Relaxed surfaces of CaSiO3 (P-1)

Miller indices refer to the conventional cell with roughly a = 6.7 Å, b = 6.7 Å, c = 9.3 Å, alpha = 69.6°, beta = 83.5°, gamma = 76.2°. A slab's termination, or an adsorbate's site, needn't be the most stable one. Unless it was free, the lattice is the bulk crystal's, which may come from another functional.

A (001) slab (12 Ca, 36 O and 12 Si atoms), relaxed in r2SCAN:
60
Lattice="6.6538 0 0 1.6224 6.4968 0 0 0 30.7749" pbc="T T F"
O 2.087 1.231 7.648
O 7.354 3.577 7.597
O 5.624 5.792 7.579
Ca 5.077 3.587 8.038
Ca 7.779 5.705 8.23
Si 1.027 2.248 8.4
Si 4.433 6.446 8.398
O 6.281 1.48 8.694
O 3.347 5.28 8.708
O 3.372 0.584 9.837
O 1.766 2.62 9.853
O 5.293 3.752 10.249
O 7.446 5.433 10.535
Si 2.442 1.493 10.884
Ca 5.69 1.368 11.023
Ca 3.073 4.691 11.029
Si 6.298 4.54 11.202
O 1.302 0.595 11.564
O 3.45 2.281 11.84
O 5.344 5.457 12.23
O 6.936 3.412 12.253
O 5.43 0.767 13.272
O 2.459 4.549 13.32
Si 5.965 6.132 13.607
Si 1.07 3.807 13.665
Ca 0.965 0.298 13.95
Ca 3.79 2.588 14.081
O 6.675 4.862 14.407
O 3.234 0.257 14.581
O 1.348 2.512 14.555
O 0.197 0.128 16.22
O 4.965 2.382 16.194
O 3.146 4.275 16.368
Ca 4.409 0.052 16.694
Ca 7.234 2.342 16.825
Si 2.098 5.329 17.11
Si 3.856 3.005 17.168
O 2.769 1.873 17.503
O 7.362 4.588 17.455
O 4.477 3.68 18.545
O 2.885 5.725 18.522
O 4.749 0.359 18.935
O 6.896 2.045 19.211
Si 3.523 4.596 19.573
Ca 6.748 4.446 19.746
Ca 2.509 1.272 19.752
Si 5.757 1.147 19.891
O 2.375 3.704 20.24
O 4.528 5.385 20.526
O 6.432 0.02 20.922
O 4.827 2.056 20.938
O 1.918 1.16 22.081
O 6.474 3.857 22.067
Si 0.518 0.392 22.375
Si 5.388 2.69 22.377
Ca 2.042 3.432 22.545
Ca 4.744 5.55 22.736
O 6.112 1.409 23.127
O 4.197 3.345 23.196
O 2.467 5.56 23.178
